Relaxed structures from a DFT study of one Hf atom on free-standing pristine monolayer GaS

They can include metastable forms and reference structures, such as a clean host or a free molecule. Learned potentials proposed many of the starting structures, and made any amorphous part.

A slab (Ga32HfS32), relaxed in r2SCAN+rVV10:
65
Lattice="14.3082 0 0 -7.1541 12.3913 0 0 0 19" pbc="T T F"
S 1.936 0.947 6.771
S 12.369 0.947 6.771
S -0.002 4.302 6.772
S 7.152 4.141 7.14
S 5.373 7.223 7.139
S 8.932 7.223 7.139
S -0.002 10.327 7.122
S 5.358 1.038 7.212
S 8.948 1.038 7.211
S 3.55 4.116 7.25
S -1.791 7.221 7.211
S 1.788 7.221 7.211
S -3.586 10.329 7.211
S 3.583 10.329 7.21
S 7.153 10.356 7.25
S 10.756 4.116 7.251
Ga -0.002 2.065 7.416
Ga 3.469 1.999 8.208
Ga 10.837 1.998 8.208
Ga 7.153 2.094 8.24
Ga -1.679 5.105 8.208
Ga 1.676 5.104 8.207
Ga 5.379 5.172 8.243
Ga 8.926 5.172 8.244
Ga -3.603 8.247 8.239
Ga 3.6 8.247 8.238
Ga 7.153 8.244 8.243
Ga -0.002 8.291 8.245
Ga -1.765 11.344 8.246
Ga 1.762 11.344 8.245
Ga -5.362 11.485 8.207
Ga 5.359 11.484 8.207
Ga -0.002 2.065 9.712
Ga 3.483 2.005 10.691
Ga 10.822 2.006 10.692
Ga 7.153 2.089 10.653
Ga -1.692 5.115 10.691
Ga 1.689 5.115 10.69
Ga 5.381 5.173 10.679
Ga 8.924 5.174 10.68
Ga -3.599 8.25 10.652
Ga 3.596 8.25 10.652
Ga 7.152 8.241 10.679
Ga -0.002 8.291 10.679
Ga -1.765 11.344 10.68
Ga 1.762 11.345 10.68
Ga -5.361 11.469 10.691
Ga 5.358 11.469 10.69
S 5.383 1.046 11.699
S 8.922 1.046 11.699
S 3.544 4.114 11.676
S 10.76 4.114 11.676
S -1.811 7.24 11.699
S 1.808 7.239 11.697
S -3.58 10.303 11.698
S 3.577 10.303 11.698
S 7.152 10.361 11.675
S 7.152 4.134 11.772
S 5.366 7.228 11.771
S 8.939 7.228 11.771
S -0.001 10.327 11.798
S 2.123 0.838 12.229
S 12.183 0.838 12.229
Hf -0.001 2.066 12.159
S -0.001 4.519 12.227

A slab (Ga32HfS32, net moment 2 μB), relaxed in r2SCAN+rVV10:
65
Lattice="14.3082 0 0 -7.1541 12.3913 0 0 0 19" pbc="T T F"
S 1.837 1.062 6.26
S 5.392 1.054 6.338
S 8.968 1.053 6.338
S 12.522 1.062 6.259
S 3.607 4.145 6.338
S 7.18 4.147 6.339
S 10.753 4.145 6.338
S 0.026 4.189 6.261
S -1.763 7.244 6.313
S 1.815 7.244 6.313
S 5.395 7.241 6.338
S 8.965 7.241 6.338
S -3.515 10.321 6.261
S 0.026 10.343 6.313
S 3.567 10.321 6.261
S 7.18 10.315 6.259
Ga 0.025 2.101 7.285
Ga -5.323 11.364 7.285
Ga 5.374 11.365 7.285
Ga 3.594 2.076 7.412
Ga 7.18 2.084 7.415
Ga 10.765 2.077 7.411
Ga -1.757 5.181 7.383
Ga 1.809 5.181 7.383
Ga 5.394 5.178 7.415
Ga 8.967 5.178 7.415
Ga -3.547 8.281 7.382
Ga 0.026 8.277 7.383
Ga 3.599 8.281 7.383
Ga 7.18 8.286 7.411
Ga -1.764 11.369 7.382
Ga 1.816 11.369 7.383
Ga 0.026 2.12 9.724
Ga -5.307 11.356 9.724
Ga 5.359 11.356 9.724
Ga -1.759 5.18 9.823
Ga 1.811 5.18 9.823
Ga -3.549 8.28 9.823
Ga 0.026 8.277 9.822
Ga 3.601 8.28 9.823
Ga -1.764 11.372 9.823
Ga 1.816 11.372 9.823
Ga 3.593 2.076 9.871
Ga 7.18 2.086 9.851
Ga 10.767 2.076 9.871
Ga 5.395 5.177 9.851
Ga 8.965 5.177 9.851
Ga 7.18 8.289 9.871
S 1.694 0.979 10.902
S 5.389 1.039 10.916
S 8.971 1.04 10.916
S 12.666 0.979 10.902
S 0.026 4.13 10.892
S 3.594 4.15 10.916
S 7.18 4.147 10.935
S 10.767 4.149 10.916
S -1.763 7.244 10.897
S 1.815 7.245 10.897
S 5.385 7.251 10.916
S 8.976 7.251 10.916
S 0.026 10.343 10.897
S -3.566 10.351 10.892
S 3.618 10.351 10.892
S 7.18 10.482 10.902
Hf 0.027 0.017 12.741

A slab (Ga32HfS32, net moment 2 μB), relaxed in r2SCAN+rVV10:
65
Lattice="14.3082 0 0 -7.1541 12.3913 0 0 0 19" pbc="T T F"
S 12.468 1.024 6.338
S -0.001 4.201 6.282
S -3.518 10.292 6.281
S 7.12 10.288 6.338
S 1.768 1.022 6.377
S 8.891 1.034 6.444
S 7.112 4.108 6.434
S 10.7 4.122 6.411
S -1.785 7.232 6.372
S 1.799 7.23 6.403
S 5.34 7.185 6.444
S 8.919 7.208 6.411
S 0.005 10.336 6.403
S 3.568 10.322 6.421
S 5.256 1.053 6.61
S 3.538 4.027 6.611
Ga -0.048 2.128 7.334
Ga -5.336 11.288 7.333
Ga -1.782 5.162 7.425
Ga -3.575 8.269 7.425
Ga 5.375 11.366 7.43
Ga 10.716 2.05 7.457
Ga 8.904 5.142 7.49
Ga 1.742 5.175 7.506
Ga 0.003 8.263 7.463
Ga 3.567 8.254 7.498
Ga 7.132 8.258 7.457
Ga -1.803 11.314 7.505
Ga 1.777 11.355 7.497
Ga 7.113 2.068 7.556
Ga 5.346 5.128 7.557
Ga 3.407 1.968 7.788
Ga 0.217 2.238 9.732
Ga -5.109 11.461 9.732
Ga 10.7 2.105 9.905
Ga 8.902 5.141 9.931
Ga -1.785 5.18 9.861
Ga 1.772 5.202 9.948
Ga 7.172 8.217 9.905
Ga -3.561 8.258 9.862
Ga 0.011 8.268 9.906
Ga 3.583 8.263 9.935
Ga -1.764 11.326 9.948
Ga 1.792 11.365 9.935
Ga 5.351 11.352 9.873
Ga 7.104 2.062 9.983
Ga 5.336 5.123 9.984
Ga 3.174 1.834 10.367
S -1.79 7.229 10.95
S 5.347 0.978 11.028
S 8.96 1.038 11.013
S 12.577 1.03 11.003
S 3.519 4.143 11.029
S 10.737 4.146 10.973
S -0.042 4.185 10.983
S 5.378 7.242 11.013
S 8.959 7.228 10.973
S 1.79 7.264 11.016
S -3.553 10.264 10.983
S 0.031 10.312 11.016
S 3.604 10.343 10.996
S 7.179 10.379 11.003
S 7.142 4.125 11.065
Hf 0.725 0.42 11.574
S 2.427 1.402 12.719

A slab (Ga32HfS32, net moment 2 μB), relaxed in r2SCAN+rVV10:
65
Lattice="14.3082 0 0 -7.1541 12.3913 0 0 0 19" pbc="T T F"
S -0.054 4.384 6.496
S 12.379 1.011 6.62
S 1.713 1.111 6.802
S 8.839 1.06 6.812
S 10.665 4.188 6.816
S 1.749 7.291 6.841
S 3.469 10.316 6.768
S 7.126 4.166 6.88
S 5.359 7.258 6.902
S -1.902 7.388 6.934
S -0.144 10.379 6.94
S 3.556 4.103 6.952
S 8.945 7.318 7.003
S 7.16 10.407 7
S 5.266 1.033 7.112
S -3.82 10.513 7.328
Ga -0.174 2.291 7.475
Ga 10.69 2.073 7.792
Ga -1.802 5.226 7.798
Ga 1.704 5.193 7.833
Ga 5.253 11.374 7.806
Ga 3.542 8.291 7.922
Ga 1.722 11.387 7.882
Ga 7.126 2.115 7.987
Ga 5.347 5.184 7.972
Ga 8.908 5.205 7.969
Ga -0.036 8.303 7.96
Ga 7.116 8.333 8.006
Ga 3.394 2.049 8.075
Ga -3.638 8.38 8.156
Ga -1.878 11.362 8.176
Ga -5.686 11.736 8.435
Ga 0.017 2.248 9.837
Ga 10.749 2.078 10.235
Ga -1.714 5.072 10.229
Ga 5.159 11.245 10.236
Ga 1.761 5.121 10.286
Ga 1.812 11.366 10.312
Ga 7.21 2.082 10.409
Ga 5.366 5.125 10.399
Ga 8.941 5.167 10.41
Ga 0.055 8.222 10.394
Ga 3.573 8.228 10.365
Ga 7.136 8.228 10.434
Ga 3.44 1.952 10.587
Ga -3.435 8.131 10.584
Ga -1.605 11.297 10.604
Hf 0.73 0.093 11.115
S 12.588 0.963 11.283
S 0.008 4.019 11.318
S 9.035 1.033 11.409
S 3.541 4.126 11.42
S 10.789 4.1 11.356
S 1.816 7.148 11.423
S 3.484 10.293 11.444
Ga -4.529 10.885 11.377
S 5.457 1.043 11.511
S 7.17 4.134 11.505
S -1.64 7.016 11.461
S 5.337 7.179 11.472
S 6.784 10.234 11.536
S 0.201 10.274 11.529
S 8.948 7.225 11.555
S -2.813 9.846 12.147
S 2.339 1.067 12.504

A slab (Ga32HfS32, net moment 2 μB), relaxed in r2SCAN+rVV10:
65
Lattice="14.3082 0 0 -7.1541 12.3913 0 0 0 19" pbc="T T F"
S -3.702 10.147 5.996
S -1.735 7.138 6.393
S 8.77 7.12 6.353
S 0.038 10.291 6.417
S 10.701 4.096 6.542
S 5.285 7.209 6.544
S 5.326 1.005 6.553
S 8.9 1.03 6.641
S 12.508 1.01 6.616
S 0.002 4.05 6.585
S 7.082 4.054 6.633
S 1.767 7.197 6.585
S 3.552 10.336 6.647
S 1.815 0.974 6.709
S 3.545 4.055 6.665
S 7.19 10.346 6.738
Ga -1.943 11.151 7.193
Ga -3.651 8.149 7.276
Ga -1.799 5.143 7.581
Ga 8.898 5.157 7.574
Ga 7.107 8.192 7.592
Ga -0.055 8.265 7.566
Ga -5.121 11.222 7.605
Ga -0.006 2.014 7.708
Ga 7.078 1.995 7.723
Ga 10.715 2.065 7.669
Ga 1.751 5.134 7.67
Ga 5.316 5.16 7.669
Ga 3.536 8.242 7.669
Ga 1.71 11.345 7.673
Ga 5.346 11.365 7.722
Ga 3.603 1.991 7.778
Ga -3.168 10.903 9.223
Ga -3.651 8.439 9.715
Ga -1.828 5.225 10.017
Ga 8.948 5.262 10.007
Ga 7.061 8.222 10.029
Ga -0.13 8.365 10.02
Ga -0.03 2.056 10.141
Ga 10.712 2.115 10.106
Ga 1.721 5.203 10.096
Ga 5.308 5.21 10.101
Ga 3.501 8.282 10.104
Ga 1.656 11.411 10.121
Ga 5.268 11.415 10.144
Ga 3.615 2.082 10.247
Ga 7.117 2.116 10.175
S -1.958 7.351 10.963
S 8.982 7.389 11.007
S 10.699 4.207 11.119
S 7.174 4.252 11.119
S 1.656 7.296 11.118
S 8.929 1.08 11.19
S 12.478 1.069 11.233
S -0.067 4.165 11.154
S 3.516 4.217 11.195
S 5.297 7.253 11.189
S 7.014 10.258 11.189
S 3.466 10.358 11.17
Hf -4.917 10.974 11.151
S 1.784 1.043 11.258
S -0.075 10.363 11.284
Ga -2.089 11.523 11.35
S 5.412 1.39 11.584
S -3.497 10.78 13.004

A slab (Ga32HfS32, net moment 2 μB), relaxed in r2SCAN+rVV10:
65
Lattice="14.3082 0 0 -7.1541 12.3913 0 0 0 19" pbc="T T F"
S 12.214 1.101 6.72
S 7.28 10.089 6.913
S 8.82 1.004 7.368
S 7.103 4.101 7.41
S -0.032 4.169 7.36
S 10.712 4.154 7.411
S -1.761 7.237 7.382
S 5.321 7.155 7.384
S 8.964 7.168 7.372
S -3.547 10.313 7.442
S 0.02 10.317 7.436
S 5.278 1.018 7.462
S 3.515 4.06 7.507
S 1.801 7.206 7.477
S 3.705 10.374 7.476
S 1.612 0.997 7.97
Ga 5.762 11.599 8.066
Ga -0.586 2.07 8.24
Ga 10.715 1.978 8.276
Ga 7.136 8.261 8.312
Ga -3.565 8.217 8.44
Ga -5.525 11.095 8.381
Ga 7.094 2.047 8.504
Ga 5.33 5.126 8.513
Ga 8.904 5.133 8.468
Ga -1.789 5.185 8.463
Ga 0.008 8.258 8.499
Ga 3.616 8.294 8.476
Ga -1.772 11.354 8.525
Ga 1.848 11.354 8.463
Ga 1.736 5.118 8.554
Ga 3.581 2.054 8.673
Hf 0.064 0.3 10.133
Ga 10.832 2.053 10.769
Ga 7.144 8.331 10.783
Ga 7.182 2.067 10.942
Ga -1.788 5.229 10.92
Ga 8.908 5.168 10.89
Ga -3.535 8.192 10.871
Ga 0.017 8.276 10.939
Ga 3.607 8.274 10.906
Ga 1.777 11.378 10.901
Ga 5.082 11.373 10.851
Ga 0.086 2.643 11.032
Ga 1.811 5.231 11.008
Ga 5.362 5.152 10.953
Ga -5.104 11.126 11.012
Ga -1.709 11.37 10.966
Ga 3.647 2.023 11.086
S 9.028 1.061 11.928
S 10.731 4.123 11.885
S 5.417 7.264 11.949
S 8.913 7.266 11.904
S 7.152 10.394 11.903
S 12.617 1.213 12.006
S 7.16 4.133 12.02
S -1.782 7.246 12.02
S 1.837 7.302 12.028
S 0.048 10.329 12.033
S 1.949 0.809 12.062
S 5.468 1.006 12.105
S 3.572 4.144 12.085
S -3.402 10.179 12.069
S 3.512 10.312 12.063
S -0.009 4.465 12.28

A slab (Ga32HfS32, net moment 2 μB), relaxed in r2SCAN+rVV10:
65
Lattice="14.3082 0 0 -7.1541 12.3913 0 0 0 19" pbc="T T F"
S 12.444 1.256 6.89
S 3.344 10.279 6.887
S 7.35 10.212 7.135
S 1.809 1.036 7.247
S 5.365 1.028 7.2
S 3.592 4.121 7.165
S 7.157 4.132 7.2
S 10.73 4.151 7.212
S -1.759 7.211 7.197
S 5.373 7.207 7.247
S 9.012 7.172 7.154
S -3.494 10.294 7.154
S -0.019 10.316 7.211
S 8.937 1.036 7.267
S 0.026 4.093 7.265
S 1.834 7.223 7.264
Ga 4.989 11.574 7.829
Ga 7.228 8.126 8.249
Ga -5.213 11.362 8.249
Ga -0.09 1.952 8.271
Ga 3.6 2.092 8.282
Ga 7.129 2.079 8.285
Ga 10.756 2.103 8.266
Ga 1.826 5.141 8.289
Ga 5.353 5.128 8.281
Ga -1.765 5.158 8.284
Ga 8.948 5.156 8.284
Ga -3.548 8.244 8.273
Ga 0.016 8.243 8.283
Ga 3.63 8.395 8.269
Ga 1.768 11.318 8.265
Ga -1.78 11.357 8.284
Hf 6.67 10.605 9.5
Ga -0.09 1.953 10.731
Ga 3.6 2.092 10.718
Ga 7.129 2.079 10.714
Ga 10.756 2.103 10.735
Ga 1.827 5.142 10.711
Ga 5.353 5.128 10.718
Ga -1.765 5.158 10.716
Ga 8.948 5.156 10.715
Ga 7.228 8.125 10.75
Ga -3.548 8.244 10.727
Ga 0.017 8.243 10.716
Ga 3.631 8.396 10.728
Ga 1.769 11.318 10.733
Ga -1.78 11.357 10.716
Ga -5.213 11.362 10.751
Ga 4.992 11.579 11.171
S 8.936 1.036 11.732
S 0.027 4.095 11.736
S 1.835 7.224 11.734
S 1.809 1.036 11.754
S 5.365 1.028 11.8
S 3.592 4.121 11.834
S 7.157 4.132 11.8
S 10.73 4.152 11.788
S -1.759 7.212 11.803
S 5.373 7.208 11.751
S 9.012 7.172 11.845
S -3.494 10.294 11.845
S -0.018 10.316 11.788
S 7.35 10.211 11.865
S 12.443 1.259 12.112
S 3.347 10.28 12.109

A slab (Ga32HfS32, net moment 2 μB), relaxed in r2SCAN+rVV10:
65
Lattice="14.3082 0 0 -7.1541 12.3913 0 0 0 19" pbc="T T F"
S 2.063 1.288 6.735
S -0.037 4.292 7.174
S 5.543 1.04 7.335
S 3.665 4.272 7.333
S 1.761 7.293 7.372
S -0.054 10.334 7.432
S 3.421 10.263 7.4
S -3.657 10.43 7.439
S 9.063 1.023 7.493
S 10.745 4.08 7.486
S 7.218 4.171 7.456
S -1.872 7.291 7.497
S 5.384 7.316 7.487
S 8.914 7.284 7.531
S 12.748 0.94 8.038
S 7.079 10.442 7.976
Ga 3.676 2.124 8.216
Ga 0.77 2.409 8.307
Ga -5.246 11.933 8.326
Ga 1.767 5.196 8.377
Ga 7.248 2.088 8.507
Ga -1.765 5.158 8.468
Ga 5.417 5.223 8.503
Ga 3.518 8.221 8.541
Ga -0.028 8.271 8.504
Ga -1.824 11.408 8.473
Ga 1.7 11.357 8.545
Ga 8.987 5.181 8.57
Ga -3.643 8.376 8.583
Ga 10.797 2.063 8.675
Ga 7.143 8.236 8.699
Ga 4.992 11.197 8.67
Hf 7.083 12.2 10.193
Ga 3.508 2.012 10.666
Ga 0.293 2.325 10.673
Ga 1.764 5.131 10.808
Ga 7.157 2.059 10.944
Ga -1.8 5.098 10.912
Ga 5.368 5.143 10.933
Ga -0.034 8.221 10.942
Ga -1.805 11.377 10.924
Ga 8.961 5.158 11.018
Ga 3.467 8.142 10.998
Ga -3.586 8.228 11.028
Ga -5.055 11.063 10.95
Ga 1.648 11.32 11.001
Ga 10.709 1.992 11.081
Ga 7.067 8.207 11.108
Ga 4.84 11.088 11.26
S 3.544 4.049 11.83
S 1.827 0.959 11.867
S 5.309 1.068 11.912
S 12.432 0.782 12.021
S 0.022 4.122 11.978
S 7.149 4.119 12.033
S -1.795 7.15 12.01
S 1.699 7.116 12.026
S -0.115 10.286 12.038
S 8.869 0.981 12.094
S 10.756 4.103 12.085
S 5.262 7.149 12.107
S 8.929 7.226 12.131
S 6.851 10.305 12.08
S -3.417 10.243 12.217
S 3.171 10.081 12.265

A slab (Ga32HfS32), relaxed in r2SCAN+rVV10:
65
Lattice="14.3082 0 0 -7.1541 12.3913 0 0 0 19" pbc="T T F"
S 12.575 1.065 5.899
S 8.898 1.024 6.63
S 3.546 10.294 6.628
S 10.745 4.189 6.71
S 7.212 10.31 6.71
S 5.362 1.058 6.84
S 3.575 4.129 6.826
S 7.164 4.149 6.81
S -1.767 7.23 6.822
S 1.809 7.213 6.838
S 5.388 7.229 6.809
S -3.565 10.345 6.823
S 0.014 10.335 6.806
S 1.778 1.021 6.867
S -0.017 4.129 6.866
S 8.954 7.235 6.87
Ga 10.912 1.944 7.404
Ga 5.35 11.577 7.404
Ga -0.258 1.918 7.564
Ga 7.214 2.067 7.841
Ga 3.609 8.313 7.839
Ga 1.855 11.397 7.777
Ga 3.562 2.076 7.911
Ga 1.79 5.146 7.908
Ga 8.982 5.134 7.878
Ga -1.822 5.159 7.897
Ga 5.372 5.168 7.885
Ga -3.544 8.28 7.887
Ga 0.019 8.274 7.88
Ga 7.148 8.311 7.878
Ga -5.387 11.334 7.897
Ga -1.768 11.369 7.88
Ga 12.373 0.951 9.151
Ga 1.934 11.444 10.232
Ga 3.621 2.092 10.339
Ga 7.246 2.105 10.283
Ga -1.827 5.233 10.35
Ga 1.831 5.186 10.337
Ga 5.377 5.171 10.323
Ga 8.966 5.158 10.318
Ga -3.521 8.295 10.316
Ga 0.056 8.311 10.308
Ga 3.657 8.321 10.281
Ga 7.162 8.286 10.318
Ga -1.718 11.382 10.309
Ga -5.326 11.293 10.35
Ga 11.081 2.094 11.082
Ga 5.563 11.648 11.082
S 8.969 7.244 11.337
S 0.128 10.4 11.328
S 1.87 0.966 11.44
S 5.447 1.066 11.368
S 9.03 1.076 11.403
Hf -0.464 1.799 11.364
S 3.593 4.141 11.432
S 7.171 4.145 11.39
S -0.019 4.237 11.44
S 5.387 7.238 11.389
S -1.734 7.303 11.407
S 1.858 7.281 11.365
S -3.487 10.337 11.407
S 3.657 10.38 11.403
S 10.729 4.324 11.592
S 7.319 10.229 11.592
S 12.513 1.029 13.101

A slab (Ga32HfS32, net moment 2 μB), relaxed in r2SCAN+rVV10:
65
Lattice="14.3082 0 0 -7.1541 12.3913 0 0 0 19" pbc="T T F"
S 1.55 1.038 5.995
S 12.321 0.961 6.352
S -0.071 4.245 6.392
S 3.546 4.204 6.416
S 10.667 4.145 6.541
S 3.501 10.29 6.543
S 5.302 1.036 6.552
S 8.82 1.032 6.632
S 7.111 4.118 6.639
S 1.731 7.248 6.583
S 5.342 7.225 6.646
S -1.878 7.294 6.584
S 8.898 7.252 6.615
S -3.634 10.403 6.707
S -0.101 10.359 6.663
S 7.17 10.37 6.738
Ga 3.3 2.058 7.192
Ga -0.154 2.081 7.275
Ga 10.684 2.053 7.573
Ga 1.745 5.137 7.565
Ga -1.831 5.188 7.579
Ga 5.263 11.376 7.59
Ga -5.381 11.663 7.604
Ga 7.035 2.058 7.722
Ga 5.295 5.125 7.672
Ga 8.914 5.173 7.668
Ga -3.644 8.306 7.707
Ga -0.064 8.266 7.668
Ga 3.521 8.258 7.668
Ga 7.13 8.263 7.721
Ga 1.741 11.34 7.667
Ga -1.859 11.441 7.777
Ga 2.473 1.123 9.223
Ga 0.098 1.936 9.714
Ga 10.799 2.044 10.006
Ga 1.795 5.021 10.019
Ga -1.774 5.121 10.016
Ga 5.266 11.321 10.027
Ga 5.325 5.046 10.12
Ga 8.956 5.146 10.105
Ga -0.019 8.205 10.095
Ga 3.538 8.208 10.102
Ga 7.134 8.171 10.143
Ga -3.62 8.264 10.14
Ga 1.781 11.309 10.1
Ga 7.159 2.031 10.175
Ga -1.776 11.406 10.246
S 12.658 1.01 11.006
S 0.001 3.946 10.963
S 9.038 1.012 11.118
S 10.762 4.088 11.117
S 1.762 7.103 11.116
S 7.169 4.119 11.189
S 5.318 7.139 11.169
S -1.812 7.177 11.152
S 8.934 7.197 11.231
S 0.025 10.253 11.193
S 3.545 10.278 11.187
S 7.006 10.263 11.186
Hf -5.493 11.964 11.152
S 3.553 4.069 11.283
S -3.59 10.341 11.258
Ga 3.549 1.745 11.35
S 5.678 0.917 11.584
S 2.201 0.899 13.005

A slab (Ga32HfS32, net moment 2 μB), relaxed in r2SCAN+rVV10:
65
Lattice="14.3082 0 0 -7.1541 12.3913 0 0 0 19" pbc="T T F"
S 0.117 10.26 7.044
S 3.447 10.259 7.041
S 0.004 4.07 7.145
S 3.565 4.071 7.144
S 7.164 4.161 7.147
S 10.714 4.161 7.147
S 5.426 1.043 7.18
S 8.939 1.034 7.152
S 12.454 1.043 7.179
S 1.783 7.147 7.171
S -1.771 7.202 7.159
S 5.338 7.202 7.157
S 8.939 7.297 7.172
S -3.418 10.337 7.166
S 6.985 10.337 7.167
S 1.789 0.878 7.302
Ga 7.187 2.103 8.23
Ga 10.692 2.102 8.23
Ga -1.77 5.131 8.218
Ga 1.785 5.084 8.249
Ga 5.339 5.131 8.218
Ga 8.939 5.212 8.22
Ga 0.022 8.239 8.215
Ga 3.545 8.238 8.214
Ga -3.539 8.287 8.22
Ga 7.107 8.285 8.219
Ga -1.559 11.322 8.173
Ga 1.783 11.343 8.215
Ga 5.124 11.32 8.168
Ga -0.02 2.019 8.277
Ga 3.594 2.022 8.278
Ga -6.604 11.658 8.912
Ga -4.142 11.662 8.906
Ga -1.706 11.381 10.632
Ga 5.274 11.383 10.626
Ga -0.04 2.108 10.693
Ga 3.606 2.109 10.695
Ga 7.176 2.092 10.667
Ga 10.699 2.092 10.666
Ga 1.784 5.135 10.698
Ga -1.776 5.151 10.657
Ga 5.343 5.151 10.657
Ga 8.938 5.173 10.659
Ga -3.556 8.22 10.654
Ga 7.123 8.219 10.652
Ga 0.01 8.278 10.662
Ga 3.558 8.279 10.661
Ga 1.784 11.342 10.666
Hf -5.368 11.4 11.248
S 5.393 1.035 11.734
S 8.938 1.028 11.737
S 12.481 1.035 11.732
S 7.153 4.152 11.742
S 10.722 4.152 11.742
S -1.772 7.206 11.723
S 1.784 7.223 11.724
S 5.339 7.207 11.722
S 8.938 7.245 11.736
S -0.029 4.174 11.805
S 3.596 4.174 11.807
S 0.045 10.316 11.78
S 3.525 10.316 11.779
S -3.352 10.203 11.903
S 6.921 10.205 11.896
S 1.782 1.314 11.959

A slab (Ga32HfS32, net moment 2 μB), relaxed in r2SCAN+rVV10:
65
Lattice="14.3082 0 0 -7.1541 12.3913 0 0 0 19" pbc="T T F"
S 12.254 1.083 6.761
S 7.068 10.061 6.76
S 8.825 1.009 7.347
S 5.292 7.129 7.347
S -0.038 4.099 7.425
S 7.102 4.094 7.405
S 10.704 4.148 7.389
S -1.792 7.22 7.41
S 1.754 7.178 7.445
S 8.95 7.187 7.389
S -3.617 10.298 7.422
S -0.056 10.312 7.446
S 5.278 1.014 7.52
S 3.523 4.055 7.519
S 3.629 10.35 7.459
S 1.71 0.98 7.897
Ga 5.698 11.544 8.06
Ga -0.44 1.951 8.261
Ga 10.722 1.98 8.255
Ga 7.081 8.286 8.254
Ga -5.678 11.021 8.262
Ga 3.575 8.254 8.435
Ga 1.787 11.351 8.434
Ga 7.11 2.046 8.51
Ga 5.332 5.126 8.51
Ga 8.899 5.131 8.457
Ga -1.806 5.156 8.471
Ga -3.586 8.24 8.471
Ga -0.014 8.246 8.5
Ga 1.743 5.108 8.557
Ga -1.855 11.337 8.556
Ga 3.58 2.061 8.718
Hf 0.263 0.143 10.103
Ga 10.846 2.02 10.738
Ga 7.179 8.375 10.737
Ga 5.222 11.267 10.789
Ga 7.193 2.075 10.945
Ga -1.776 5.207 10.915
Ga 5.399 5.183 10.946
Ga 8.937 5.154 10.88
Ga -3.527 8.243 10.915
Ga 3.605 8.233 10.862
Ga 0.025 8.269 10.94
Ga 1.784 11.387 10.862
Ga 1.83 5.227 11.007
Ga -1.707 11.353 11.007
Ga 3.622 2.087 11.149
Ga 0.161 2.505 11.057
Ga -4.891 11.279 11.061
S 12.637 1.047 11.886
S 9.05 1.056 11.914
S 10.754 4.08 11.879
S 5.445 7.301 11.914
S 8.916 7.264 11.879
S 3.564 10.312 11.942
S 7.234 10.412 11.887
S 7.185 4.142 12.02
S -1.773 7.231 12.02
S 1.84 7.292 12.03
S 0.087 10.329 12.029
S 5.464 1.019 12.105
S 3.62 4.215 12.106
S 1.854 1.071 12.24
S 0.002 4.39 12.223
S -3.343 10.189 12.227

A slab (Ga32HfS32, net moment 2 μB), relaxed in r2SCAN+rVV10:
65
Lattice="14.3082 0 0 -7.1541 12.3913 0 0 0 19" pbc="T T F"
S 7.348 9.961 6.501
S -0.021 4.542 6.642
S 5.44 0.984 6.904
S 3.522 4.064 6.928
S -3.433 10.2 6.948
S 1.806 0.775 7.009
S 7.166 4.062 6.975
S 5.366 7.129 6.951
S 9.014 7.089 6.972
S -1.754 7.259 6.964
S 1.865 7.338 6.952
S 0.12 10.357 6.989
S 3.704 10.359 6.999
S 9.087 1.064 7.15
S 12.653 1.215 7.208
S 10.774 4.037 7.195
Ga -5.371 11.01 7.817
Ga 3.591 1.946 7.939
Ga 7.202 8.161 7.945
Ga 5.704 11.098 7.882
Ga 0.148 2.837 8.016
Ga 5.344 5.067 8.015
Ga 1.801 5.266 7.964
Ga 0.043 8.298 8.047
Ga 3.667 8.285 8.047
Ga -1.706 11.346 8.025
Ga 7.178 2.02 8.08
Ga 8.931 5.085 8.108
Ga -1.775 5.247 8.082
Ga -3.545 8.177 8.057
Ga 1.905 11.372 8.13
Ga 10.853 2.016 8.412
Hf 0.036 0.558 9.06
Ga 3.548 2.018 10.351
Ga 1.712 5.129 10.436
Ga 7.114 8.261 10.432
Ga -5.42 11.051 10.45
Ga 7.074 2.038 10.52
Ga 5.318 5.105 10.45
Ga 8.873 5.144 10.523
Ga -3.578 8.185 10.48
Ga 0.013 8.272 10.484
Ga 3.63 8.309 10.472
Ga -1.754 11.356 10.456
Ga -1.782 5.203 10.556
Ga 1.832 11.364 10.563
Ga 10.678 2.026 10.892
Ga 5.516 11.726 10.881
Ga -0.661 2.164 11.012
S 1.623 0.916 11.127
S 3.492 4.055 11.467
S 1.821 7.23 11.494
S 5.359 7.172 11.509
S 8.901 7.223 11.53
S -3.552 10.282 11.486
S 5.257 1.003 11.556
S 7.078 4.103 11.591
S 10.685 4.24 11.636
S -1.776 7.268 11.595
S 0.008 10.317 11.573
S 3.67 10.373 11.561
S 8.772 0.998 11.701
S 7.208 10.168 11.736
S -0.027 4.273 11.757
S 12.141 1.216 12.499
